Relaxed structures from a DFT study of these cases:
- MoF6 adsorbed on a full inhibitor layer of aniline (bound by aniline → C6H6N* + ½ H2; 4.5 per nm²) on bare TiN(100)
- the reaction MoF6 → MoF5* + F* at a full inhibitor layer of aniline (bound by aniline → C6H6N* + ½ H2; 4.5 per nm²) on bare TiN(100)
- the reaction MoF6 → MoF6* (between the inhibitors) at a full inhibitor layer of aniline (bound by aniline → C6H6N* + ½ H2; 4.5 per nm²) on bare TiN(100)
- the reaction [C6H5N]H* + MoF6 → [C6H5N]MoF5* + HF at a full inhibitor layer of aniline (bound by aniline → C6H6N* + ½ H2; 4.5 per nm²) on bare TiN(100)
- MoF6 adsorbed on a full inhibitor layer of aniline (bound by aniline → C6H6N* + ½ H2; 4.5 per nm²), less one molecule per cell, on bare TiN(100)
- the reaction MoF6 → MoF5* + F* at a full inhibitor layer of aniline (bound by aniline → C6H6N* + ½ H2; 4.5 per nm²), less one molecule per cell, on bare TiN(100)
- the reaction MoF6 → MoF6* (between the inhibitors) at a full inhibitor layer of aniline (bound by aniline → C6H6N* + ½ H2; 4.5 per nm²), less one molecule per cell, on bare TiN(100)
- the reaction [C6H5N]H* + MoF6 → [C6H5N]MoF5* + HF at a full inhibitor layer of aniline (bound by aniline → C6H6N* + ½ H2; 4.5 per nm²), less one molecule per cell, on bare TiN(100)

They can include metastable forms and reference structures, such as a clean host or a free molecule. Learned potentials proposed many of the starting structures, and made any amorphous part.

A slab (C48F6H48MoN88Ti80), relaxed in r2SCAN+rVV10 with the first 80 atoms held:
271
Lattice="13.3585 0 0 0 13.3585 0 0 0 30" pbc="T T F"
N 0 0 6
N 6.679 0 6
Ti 4.676 0.668 6
Ti 11.355 0.668 6
N 2.672 1.336 6
N 9.351 1.336 6
Ti 0.668 2.004 6
Ti 7.347 2.004 6
N 5.343 2.672 6
N 12.023 2.672 6
Ti 3.34 3.34 6
Ti 10.019 3.34 6
N 1.336 4.008 6
N 8.015 4.008 6
Ti 6.011 4.676 6
Ti 12.691 4.676 6
N 4.008 5.343 6
N 10.687 5.343 6
Ti 2.004 6.011 6
Ti 8.683 6.011 6
N 0 6.679 6
N 6.679 6.679 6
Ti 4.676 7.347 6
Ti 11.355 7.347 6
N 2.672 8.015 6
N 9.351 8.015 6
Ti 0.668 8.683 6
Ti 7.347 8.683 6
N 5.343 9.351 6
N 12.023 9.351 6
Ti 3.34 10.019 6
Ti 10.019 10.019 6
N 1.336 10.687 6
N 8.015 10.687 6
Ti 6.011 11.355 6
Ti 12.691 11.355 6
N 4.008 12.023 6
N 10.687 12.023 6
Ti 2.004 12.691 6
Ti 8.683 12.691 6
Ti 0 0 8.112
Ti 6.679 0 8.112
N 4.676 0.668 8.112
N 11.355 0.668 8.112
Ti 2.672 1.336 8.112
Ti 9.351 1.336 8.112
N 0.668 2.004 8.112
N 7.347 2.004 8.112
Ti 5.343 2.672 8.112
Ti 12.023 2.672 8.112
N 3.34 3.34 8.112
N 10.019 3.34 8.112
Ti 1.336 4.008 8.112
Ti 8.015 4.008 8.112
N 6.011 4.676 8.112
N 12.691 4.676 8.112
Ti 4.008 5.343 8.112
Ti 10.687 5.343 8.112
N 2.004 6.011 8.112
N 8.683 6.011 8.112
Ti 0 6.679 8.112
Ti 6.679 6.679 8.112
N 4.676 7.347 8.112
N 11.355 7.347 8.112
Ti 2.672 8.015 8.112
Ti 9.351 8.015 8.112
N 0.668 8.683 8.112
N 7.347 8.683 8.112
Ti 5.343 9.351 8.112
Ti 12.023 9.351 8.112
N 3.34 10.019 8.112
N 10.019 10.019 8.112
Ti 1.336 10.687 8.112
Ti 8.015 10.687 8.112
N 6.011 11.355 8.112
N 12.691 11.355 8.112
Ti 4.008 12.023 8.112
Ti 10.687 12.023 8.112
N 2.004 12.691 8.112
N 8.683 12.691 8.112
Ti 11.389 0.647 10.223
Ti 4.703 0.651 10.214
N 2.679 1.331 10.241
N 9.362 1.33 10.246
Ti 0.672 2 10.219
Ti 7.348 1.999 10.219
N 5.337 2.68 10.243
N 12.012 2.67 10.231
Ti 3.312 3.368 10.235
Ti 9.991 3.388 10.214
Ti 6.053 4.683 10.231
Ti 12.707 4.66 10.209
N 4.02 5.341 10.241
Ti 2.005 5.991 10.22
Ti 8.662 6.009 10.239
N -0.001 6.685 10.231
Ti 4.707 7.326 10.226
Ti 11.329 7.326 10.209
N 2.676 8.012 10.24
Ti 0.661 8.718 10.218
Ti 7.368 8.696 10.239
N 5.34 9.359 10.246
Ti 3.306 10.038 10.23
Ti 10.011 10.022 10.232
Ti 6.051 11.371 10.219
Ti 12.729 11.353 10.241
N 4.004 12.026 10.247
Ti 1.949 12.679 10.22
Ti 8.636 12.668 10.22
N 6.678 0.007 10.258
N 13.355 -0.001 10.263
N 1.335 4.004 10.254
N 8.015 4.007 10.254
N 10.684 5.344 10.258
N 6.687 6.688 10.26
N 9.35 8.013 10.25
N 12.017 9.35 10.282
N 1.334 10.686 10.261
N 8.019 10.681 10.26
N 10.689 12.019 10.254
Ti 2.673 1.349 12.218
Ti 9.355 1.326 12.212
Ti 5.351 2.67 12.227
Ti 12.033 2.669 12.214
Ti 0.011 6.664 12.204
Ti 2.669 8.024 12.223
Ti 5.343 9.361 12.223
Ti 3.999 12.036 12.238
Ti 10.693 12.005 12.239
N 4.647 0.675 12.329
N 11.337 0.668 12.347
N 0.677 1.993 12.283
N 7.361 1.997 12.276
N 10.023 3.337 12.316
N 6.003 4.654 12.342
N 12.689 4.675 12.277
Ti 3.994 5.336 12.259
N 2.011 6.026 12.343
N 8.692 6.011 12.306
N 11.363 7.321 12.25
N 4.677 7.367 12.324
Ti 9.363 8.035 12.326
N 0.677 8.645 12.311
N 7.344 8.72 12.345
N 10.033 10.023 12.313
N 5.979 11.371 12.331
N 2.026 12.704 12.313
N 8.699 12.703 12.323
N 3.329 3.343 12.372
Ti 12.033 9.31 12.38
N 3.343 10.023 12.356
N 12.68 11.36 12.381
Ti 6.642 0.037 12.524
Ti 1.318 4.006 12.535
Ti 10.694 5.357 12.515
Ti 6.664 6.673 12.502
Ti 13.335 0.02 12.579
Ti 8.048 3.976 12.572
Ti 1.348 10.668 12.55
Ti 8 10.688 12.606
F 10.868 5.417 14.314
H 4.024 6.381 14.264
F 9.465 8.033 14.306
F 11.993 8.762 14.375
N 0.148 0.301 14.505
N 6.656 0.422 14.47
H 10.453 2.609 14.485
N 8.043 3.813 14.524
N 0.875 3.994 14.469
N 6.699 6.606 14.462
N 1.207 10.567 14.492
N 8.011 10.983 14.513
H 8.319 11.957 14.498
H 0.926 0.951 14.619
H 3.511 9.173 14.605
H 7.325 1.157 14.694
H 3.217 2.751 14.665
H 13.332 4.421 14.669
H 4.568 12.072 14.658
H 7.64 6.731 14.837
H 0.36 11.057 14.775
H 7.206 4.289 14.861
C 4.442 6.075 15.22
H 11.255 12.355 15.17
C 10.02 2.715 15.472
C 5.82 6.253 15.454
H 6.915 8.733 15.486
F 10.525 10.248 15.547
C 5.93 0.109 15.599
C 2.67 2.82 15.6
C 8.768 3.342 15.606
C 1.42 3.463 15.616
C 3.008 9.307 15.557
C 1.784 10.001 15.604
C 4.833 12.592 15.58
C 7.804 10.657 15.835
C 13.122 13.248 15.767
Mo 10.653 8.406 15.921
H 2.511 5.687 16.034
H 13.091 7.746 16.007
C 11.916 12.579 16.001
C 3.569 5.764 16.248
C 7.228 9.447 16.24
H 11.719 1.861 16.446
F 9.535 6.986 16.446
H 8.653 12.509 16.52
C 10.745 2.313 16.583
N 12.258 7.588 16.572
H 1.544 0.651 16.695
H 4.242 1.937 16.732
H 4.595 8.406 16.662
C 3.637 8.901 16.725
H 3.274 11.648 16.694
C 4.127 12.307 16.739
C 6.298 0.659 16.844
C 3.263 2.392 16.774
C 6.272 6.078 16.777
C 8.195 11.574 16.828
C 0.593 0.166 16.868
H 7.159 1.315 16.886
C 8.261 3.477 16.913
C 0.769 3.604 16.857
H 13.156 4.09 16.893
C 1.178 10.168 16.868
H 0.214 10.659 16.925
H 7.274 3.902 17.044
H 7.328 6.225 16.981
C 11.548 12.219 17.291
H 10.629 11.675 17.446
C 4.035 5.587 17.543
H 1.312 7.149 17.509
F 10.383 9.074 17.646
C 7.053 9.184 17.593
C 5.393 5.746 17.795
C 12.543 7.003 17.806
C 10.245 2.492 17.867
H 6.602 8.249 17.896
C 5.614 0.34 18.003
C 2.623 2.559 17.996
C 8.988 3.069 18.018
C 1.366 3.158 18.024
C 3.067 9.148 17.967
C 1.819 9.765 18.025
C 4.513 12.85 17.959
C 0.523 6.833 18.183
C 8.02 11.299 18.167
C 0.21 13.186 18.152
H 3.348 5.324 18.335
H 10.493 6.689 18.385
C 12.36 12.532 18.375
C 7.444 10.096 18.563
H 10.823 2.176 18.726
C 11.526 6.582 18.675
H 5.777 5.619 18.802
H 5.944 0.764 18.945
H 3.098 2.221 18.909
H 3.581 8.845 18.872
H 8.333 12.029 18.906
H 3.964 12.598 18.858
H 0.871 0.066 18.978
H 8.561 3.198 19.007
H 0.841 3.29 18.963
H 1.334 9.933 18.98
C 0.836 6.301 19.422
H 12.059 12.249 19.377
H 7.306 9.871 19.613
H 1.875 6.207 19.713
C 11.857 6.024 19.899
C 13.186 5.894 20.288
H 11.064 5.698 20.562
H 0.076 5.474 21.256

A slab (C48F6H48MoN88Ti80, net moment 1 μB), relaxed in r2SCAN+rVV10 with the first 80 atoms held:
271
Lattice="13.3585 0 0 0 13.3585 0 0 0 30" pbc="T T F"
N 0 0 6
N 6.679 0 6
Ti 4.676 0.668 6
Ti 11.355 0.668 6
N 2.672 1.336 6
N 9.351 1.336 6
Ti 0.668 2.004 6
Ti 7.347 2.004 6
N 5.343 2.672 6
N 12.023 2.672 6
Ti 3.34 3.34 6
Ti 10.019 3.34 6
N 1.336 4.008 6
N 8.015 4.008 6
Ti 6.011 4.676 6
Ti 12.691 4.676 6
N 4.008 5.343 6
N 10.687 5.343 6
Ti 2.004 6.011 6
Ti 8.683 6.011 6
N 0 6.679 6
N 6.679 6.679 6
Ti 4.676 7.347 6
Ti 11.355 7.347 6
N 2.672 8.015 6
N 9.351 8.015 6
Ti 0.668 8.683 6
Ti 7.347 8.683 6
N 5.343 9.351 6
N 12.023 9.351 6
Ti 3.34 10.019 6
Ti 10.019 10.019 6
N 1.336 10.687 6
N 8.015 10.687 6
Ti 6.011 11.355 6
Ti 12.691 11.355 6
N 4.008 12.023 6
N 10.687 12.023 6
Ti 2.004 12.691 6
Ti 8.683 12.691 6
Ti 0 0 8.112
Ti 6.679 0 8.112
N 4.676 0.668 8.112
N 11.355 0.668 8.112
Ti 2.672 1.336 8.112
Ti 9.351 1.336 8.112
N 0.668 2.004 8.112
N 7.347 2.004 8.112
Ti 5.343 2.672 8.112
Ti 12.023 2.672 8.112
N 3.34 3.34 8.112
N 10.019 3.34 8.112
Ti 1.336 4.008 8.112
Ti 8.015 4.008 8.112
N 6.011 4.676 8.112
N 12.691 4.676 8.112
Ti 4.008 5.343 8.112
Ti 10.687 5.343 8.112
N 2.004 6.011 8.112
N 8.683 6.011 8.112
Ti 0 6.679 8.112
Ti 6.679 6.679 8.112
N 4.676 7.347 8.112
N 11.355 7.347 8.112
Ti 2.672 8.015 8.112
Ti 9.351 8.015 8.112
N 0.668 8.683 8.112
N 7.347 8.683 8.112
Ti 5.343 9.351 8.112
Ti 12.023 9.351 8.112
N 3.34 10.019 8.112
N 10.019 10.019 8.112
Ti 1.336 10.687 8.112
Ti 8.015 10.687 8.112
N 6.011 11.355 8.112
N 12.691 11.355 8.112
Ti 4.008 12.023 8.112
Ti 10.687 12.023 8.112
N 2.004 12.691 8.112
N 8.683 12.691 8.112
Ti 11.389 0.647 10.223
Ti 4.703 0.651 10.214
N 2.679 1.331 10.241
N 9.362 1.33 10.245
Ti 0.671 2 10.219
Ti 7.348 1.999 10.219
N 5.337 2.68 10.243
N 12.012 2.67 10.231
Ti 3.312 3.367 10.235
Ti 9.991 3.387 10.214
Ti 6.053 4.683 10.232
Ti 12.707 4.66 10.209
N 4.02 5.341 10.241
Ti 2.004 5.991 10.22
Ti 8.662 6.009 10.239
N -0.001 6.685 10.23
Ti 4.707 7.326 10.226
Ti 11.329 7.326 10.209
N 2.676 8.012 10.239
N 9.35 8.013 10.25
Ti 0.661 8.718 10.218
Ti 7.368 8.696 10.24
N 5.34 9.359 10.245
Ti 3.306 10.038 10.23
Ti 10.012 10.022 10.232
Ti 6.051 11.371 10.219
Ti 12.729 11.353 10.242
N 4.004 12.026 10.247
Ti 1.949 12.679 10.22
Ti 8.637 12.667 10.221
N 6.678 0.007 10.259
N 13.354 -0.001 10.263
N 1.335 4.003 10.254
N 8.015 4.007 10.255
N 10.684 5.344 10.258
N 6.687 6.688 10.261
N 12.017 9.35 10.28
N 1.334 10.686 10.261
N 8.019 10.681 10.26
N 10.689 12.018 10.254
Ti 2.672 1.349 12.218
Ti 9.355 1.326 12.212
Ti 5.35 2.67 12.227
Ti 12.032 2.67 12.214
Ti 0.01 6.664 12.203
Ti 2.668 8.025 12.222
Ti 5.343 9.361 12.223
Ti 3.999 12.036 12.238
Ti 10.693 12.005 12.238
N 4.647 0.675 12.329
N 11.337 0.668 12.347
N 0.676 1.993 12.283
N 7.361 1.997 12.276
N 10.023 3.338 12.317
N 6.003 4.654 12.343
N 12.689 4.675 12.277
Ti 3.994 5.336 12.259
N 2.011 6.026 12.343
N 8.692 6.012 12.307
N 11.363 7.323 12.252
N 4.677 7.367 12.324
Ti 9.363 8.036 12.321
N 0.677 8.645 12.312
N 7.344 8.719 12.345
N 10.034 10.021 12.315
N 5.979 11.371 12.332
N 2.025 12.704 12.314
N 8.7 12.702 12.323
N 3.329 3.343 12.372
Ti 12.033 9.309 12.373
N 3.343 10.023 12.357
N 12.679 11.36 12.382
Ti 6.642 0.036 12.522
Ti 1.318 4.006 12.534
Ti 10.694 5.357 12.513
Ti 6.665 6.673 12.5
Ti 1.348 10.668 12.549
Ti 13.334 0.019 12.578
Ti 8.048 3.975 12.571
Ti 8 10.688 12.606
F 10.872 5.418 14.315
H 4.025 6.386 14.261
F 9.465 8.028 14.313
F 12.002 8.755 14.385
N 0.145 0.298 14.506
N 6.658 0.422 14.469
H 10.45 2.599 14.48
N 8.044 3.811 14.525
N 0.873 3.995 14.469
N 6.698 6.606 14.462
N 1.205 10.567 14.493
N 8.012 10.984 14.514
H 8.318 11.958 14.5
H 0.925 0.945 14.621
H 3.5 9.161 14.607
H 7.326 1.158 14.691
H 3.213 2.751 14.666
H 13.329 4.422 14.669
H 4.574 12.069 14.666
H 7.639 6.728 14.838
H 0.36 11.061 14.774
H 7.207 4.286 14.863
C 4.44 6.075 15.216
H 11.248 12.356 15.165
C 10.022 2.714 15.468
C 5.818 6.253 15.452
H 6.908 8.735 15.481
F 10.518 10.235 15.55
C 5.934 0.112 15.6
C 2.665 2.817 15.6
C 8.772 3.343 15.605
C 1.415 3.461 15.616
C 3 9.303 15.561
C 1.78 10.003 15.606
C 4.839 12.591 15.585
C 7.801 10.656 15.834
C 13.116 13.244 15.766
Mo 10.66 8.396 15.92
H 2.508 5.685 16.025
H 13.098 7.739 15.997
C 11.908 12.577 15.998
C 3.565 5.761 16.241
C 7.223 9.446 16.236
H 11.725 1.862 16.438
F 9.545 6.978 16.449
H 8.652 12.505 16.526
C 10.753 2.316 16.578
N 12.271 7.57 16.566
H 1.539 0.641 16.698
H 4.235 1.931 16.732
H 4.586 8.399 16.667
C 3.629 8.899 16.73
H 3.286 11.645 16.705
C 4.137 12.308 16.746
C 6.302 0.667 16.842
C 3.256 2.386 16.774
C 6.268 6.074 16.776
C 8.191 11.57 16.831
C 0.586 0.159 16.869
H 7.162 1.326 16.881
C 8.273 3.486 16.914
C 0.763 3.599 16.857
H 13.15 4.084 16.892
C 1.174 10.173 16.87
H 0.212 10.667 16.926
H 7.287 3.912 17.048
H 7.322 6.221 16.982
C 11.538 12.219 17.287
H 10.618 11.677 17.442
C 4.029 5.578 17.536
H 1.33 7.157 17.504
F 10.398 9.057 17.647
C 7.041 9.182 17.589
C 5.387 5.738 17.791
C 12.561 6.987 17.797
C 10.261 2.504 17.864
H 6.582 8.25 17.889
C 5.621 0.351 18.003
C 2.614 2.55 17.996
C 1.358 3.15 18.024
C 9.005 3.082 18.018
C 3.062 9.153 17.972
C 1.816 9.774 18.028
C 4.524 12.855 17.964
C 0.543 6.833 18.175
C 8.012 11.294 18.169
C 0.2 13.181 18.152
H 3.342 5.31 18.325
H 10.513 6.648 18.373
C 12.349 12.53 18.373
C 7.431 10.092 18.561
H 10.844 2.192 18.721
C 11.548 6.554 18.664
H 5.769 5.606 18.798
H 5.951 0.779 18.943
H 3.088 2.21 18.909
H 3.577 8.854 18.877
H 8.324 12.022 18.909
H 3.977 12.605 18.865
H 0.861 0.058 18.979
H 8.584 3.218 19.008
H 0.832 3.279 18.962
H 1.332 9.947 18.983
C 0.859 6.305 19.415
H 12.045 12.247 19.374
H 7.287 9.866 19.61
H 1.899 6.223 19.708
C 11.883 6 19.889
C 13.213 5.885 20.28
H 11.093 5.664 20.55
H 0.106 5.47 21.248

A slab (C48F6H48MoN88Ti80, net moment 2 μB), relaxed in r2SCAN+rVV10 with the first 80 atoms held:
271
Lattice="13.3585 0 0 0 13.3585 0 0 0 30" pbc="T T F"
N 0 0 6
N 6.679 0 6
Ti 4.676 0.668 6
Ti 11.355 0.668 6
N 2.672 1.336 6
N 9.351 1.336 6
Ti 0.668 2.004 6
Ti 7.347 2.004 6
N 5.343 2.672 6
N 12.023 2.672 6
Ti 3.34 3.34 6
Ti 10.019 3.34 6
N 1.336 4.008 6
N 8.015 4.008 6
Ti 6.011 4.676 6
Ti 12.691 4.676 6
N 4.008 5.343 6
N 10.687 5.343 6
Ti 2.004 6.011 6
Ti 8.683 6.011 6
N 0 6.679 6
N 6.679 6.679 6
Ti 4.676 7.347 6
Ti 11.355 7.347 6
N 2.672 8.015 6
N 9.351 8.015 6
Ti 0.668 8.683 6
Ti 7.347 8.683 6
N 5.343 9.351 6
N 12.023 9.351 6
Ti 3.34 10.019 6
Ti 10.019 10.019 6
N 1.336 10.687 6
N 8.015 10.687 6
Ti 6.011 11.355 6
Ti 12.691 11.355 6
N 4.008 12.023 6
N 10.687 12.023 6
Ti 2.004 12.691 6
Ti 8.683 12.691 6
Ti 0 0 8.112
Ti 6.679 0 8.112
N 4.676 0.668 8.112
N 11.355 0.668 8.112
Ti 2.672 1.336 8.112
Ti 9.351 1.336 8.112
N 0.668 2.004 8.112
N 7.347 2.004 8.112
Ti 5.343 2.672 8.112
Ti 12.023 2.672 8.112
N 3.34 3.34 8.112
N 10.019 3.34 8.112
Ti 1.336 4.008 8.112
Ti 8.015 4.008 8.112
N 6.011 4.676 8.112
N 12.691 4.676 8.112
Ti 4.008 5.343 8.112
Ti 10.687 5.343 8.112
N 2.004 6.011 8.112
N 8.683 6.011 8.112
Ti 0 6.679 8.112
Ti 6.679 6.679 8.112
N 4.676 7.347 8.112
N 11.355 7.347 8.112
Ti 2.672 8.015 8.112
Ti 9.351 8.015 8.112
N 0.668 8.683 8.112
N 7.347 8.683 8.112
Ti 5.343 9.351 8.112
Ti 12.023 9.351 8.112
N 3.34 10.019 8.112
N 10.019 10.019 8.112
Ti 1.336 10.687 8.112
Ti 8.015 10.687 8.112
N 6.011 11.355 8.112
N 12.691 11.355 8.112
Ti 4.008 12.023 8.112
Ti 10.687 12.023 8.112
N 2.004 12.691 8.112
N 8.683 12.691 8.112
Ti 4.711 0.646 10.208
Ti 11.386 0.651 10.222
N 2.679 1.331 10.233
N 9.36 1.329 10.246
Ti 0.665 2.003 10.222
Ti 7.348 1.997 10.218
N 5.335 2.682 10.235
N 12.011 2.677 10.236
Ti 3.302 3.367 10.222
Ti 9.985 3.38 10.215
Ti 6.058 4.687 10.22
Ti 12.725 4.679 10.242
N 4.011 5.345 10.242
Ti 1.967 6.001 10.234
Ti 8.658 6.017 10.235
Ti 4.706 7.329 10.226
Ti 11.365 7.324 10.224
N 2.674 8.007 10.247
Ti 0.658 8.686 10.237
Ti 7.368 8.688 10.231
N 5.34 9.357 10.242
Ti 3.3 10.038 10.225
Ti 10.007 10.022 10.224
Ti 6.051 11.365 10.213
Ti 12.738 11.359 10.232
N 4.005 12.022 10.237
Ti 1.955 12.682 10.213
Ti 8.633 12.671 10.223
N 6.679 0.002 10.25
N 13.355 0.002 10.259
N 1.331 4.006 10.256
N 8.013 4.006 10.25
N 10.689 5.343 10.263
N 6.682 6.688 10.255
N 13.354 6.682 10.278
N 9.362 8.014 10.261
N 12.019 9.356 10.259
N 1.336 10.681 10.257
N 8.019 10.684 10.254
N 10.687 12.021 10.254
Ti 2.669 1.339 12.204
Ti 9.34 1.331 12.219
Ti 5.352 2.664 12.213
Ti 12.032 2.664 12.217
Ti 4.01 5.352 12.233
Ti 2.671 8.012 12.231
Ti 5.342 9.352 12.216
Ti 4.011 12.024 12.234
Ti 10.685 12.023 12.234
N 4.658 0.687 12.291
N 11.329 0.669 12.335
N 0.672 1.989 12.285
N 7.35 1.99 12.283
N 3.335 3.341 12.325
N 10.009 3.322 12.307
N 5.996 4.668 12.349
N 8.678 6.01 12.268
N 11.365 7.345 12.265
N 0.679 8.665 12.302
N 7.353 8.701 12.29
N 3.347 10.018 12.334
N 10.027 10.037 12.302
N 5.973 11.362 12.306
N 2.029 12.706 12.305
N 12.701 4.655 12.364
N 2.016 6.024 12.366
Ti 13.324 6.658 12.439
N 4.675 7.353 12.36
Ti 9.384 8.032 12.364
Ti 12.048 9.363 12.351
N 12.701 11.383 12.367
N 8.681 12.687 12.382
Ti 10.66 5.33 12.458
Ti 6.671 6.69 12.538
Ti 6.632 0.022 12.551
Ti 13.344 0.006 12.576
Ti 1.374 3.991 12.583
Ti 8.008 3.979 12.556
Ti 1.385 10.674 12.579
Ti 8.008 10.697 12.591
H 3.814 13.007 14.208
F 10.595 5.32 14.261
F 9.619 7.789 14.273
F 12.034 9.379 14.29
N 6.468 0.165 14.485
N 0.081 0.343 14.507
H 10.25 2.573 14.509
H 3.964 3.1 14.466
N 1.374 3.845 14.532
N 7.897 3.857 14.499
N 6.887 6.811 14.471
H 3.873 9.421 14.543
N 7.83 10.399 14.499
N 1.397 10.515 14.509
H 0.653 1.178 14.635
H 7.867 7.04 14.649
H 7.464 9.454 14.616
N 13.066 7.068 14.707
H 0.35 7.866 14.678
H 7.076 4.377 14.807
H 4.379 5.92 14.828
H 0.483 10.84 14.832
H 7.357 0.423 14.913
H 0.481 4.183 14.893
H 11.712 11.677 15.06
H 9.245 12.605 15.06
C 4.208 12.953 15.218
C 9.806 2.703 15.49
C 3.518 3.077 15.451
C 3.391 9.495 15.511
C 5.548 13.27 15.481
C 8.568 3.366 15.597
C 2.174 3.456 15.598
C 2.099 10.039 15.604
C 4.946 6.086 15.743
C 6.261 6.567 15.671
Mo 11.264 7.989 15.698
C 8.046 10.951 15.743
C 13.075 13.215 15.748
H 11.503 5.259 15.919
C 13.333 6.414 15.933
F 10.243 9.54 15.935
C 8.806 12.113 15.924
C 12.165 12.164 15.919
H 2.27 12.544 15.988
C 3.3 12.74 16.24
H 1.889 7.351 16.274
H 5.336 2.492 16.395
H 11.477 1.835 16.507
C 4.296 2.748 16.546
C 12.325 5.627 16.515
C 10.515 2.323 16.618
H 5.073 8.7 16.555
C 1.091 6.762 16.715
C 4.081 9.115 16.652
H 1.014 1.22 16.785
H 7.986 7.124 16.839
H 6.991 9.384 16.76
C 5.925 13.355 16.834
C 0.285 0.43 16.903
C 1.649 3.448 16.902
C 8.043 3.551 16.892
C 6.956 6.789 16.878
F 10.084 7.122 16.897
C 1.527 10.138 16.884
C 7.552 10.301 16.886
H 0.61 3.713 17.044
H 7.086 4.049 17.003
H 3.344 5.453 16.996
C 4.352 5.839 16.967
F 12.438 8.671 17.042
H 0.526 10.526 16.979
H 6.939 0.279 17.073
C 11.844 11.713 17.193
C 9.057 12.592 17.197
H 9.658 0.123 17.315
H 11.161 10.885 17.291
C 3.703 12.78 17.566
C 3.764 2.759 17.828
C 5.03 13.084 17.849
C 10 2.553 17.891
C 12.365 5.34 17.885
C 3.511 9.245 17.912
C 2.43 3.112 17.994
C 8.751 3.154 18.014
C 2.219 9.749 18.014
C 1.129 6.441 18.053
C 6.346 6.552 18.097
C 5.04 6.071 18.152
C 7.811 10.782 18.154
C 13.306 13.344 18.167
H 11.542 4.785 18.317
C 8.566 11.938 18.322
C 12.4 12.299 18.323
H 2.988 12.589 18.356
H 1.985 6.75 18.641
H 4.382 2.5 18.678
C 0.065 5.765 18.659
H 10.561 2.248 18.767
H 4.068 8.946 18.792
H 5.374 13.132 18.877
H 0.409 0.453 19.031
H 1.985 3.131 18.984
H 8.324 3.33 18.995
H 6.907 6.727 19.009
H 1.737 9.841 18.981
H 7.424 10.247 19.015
H 4.563 5.867 19.104
H 12.136 11.933 19.308
H 8.783 12.322 19.312
H 0.085 5.562 19.723
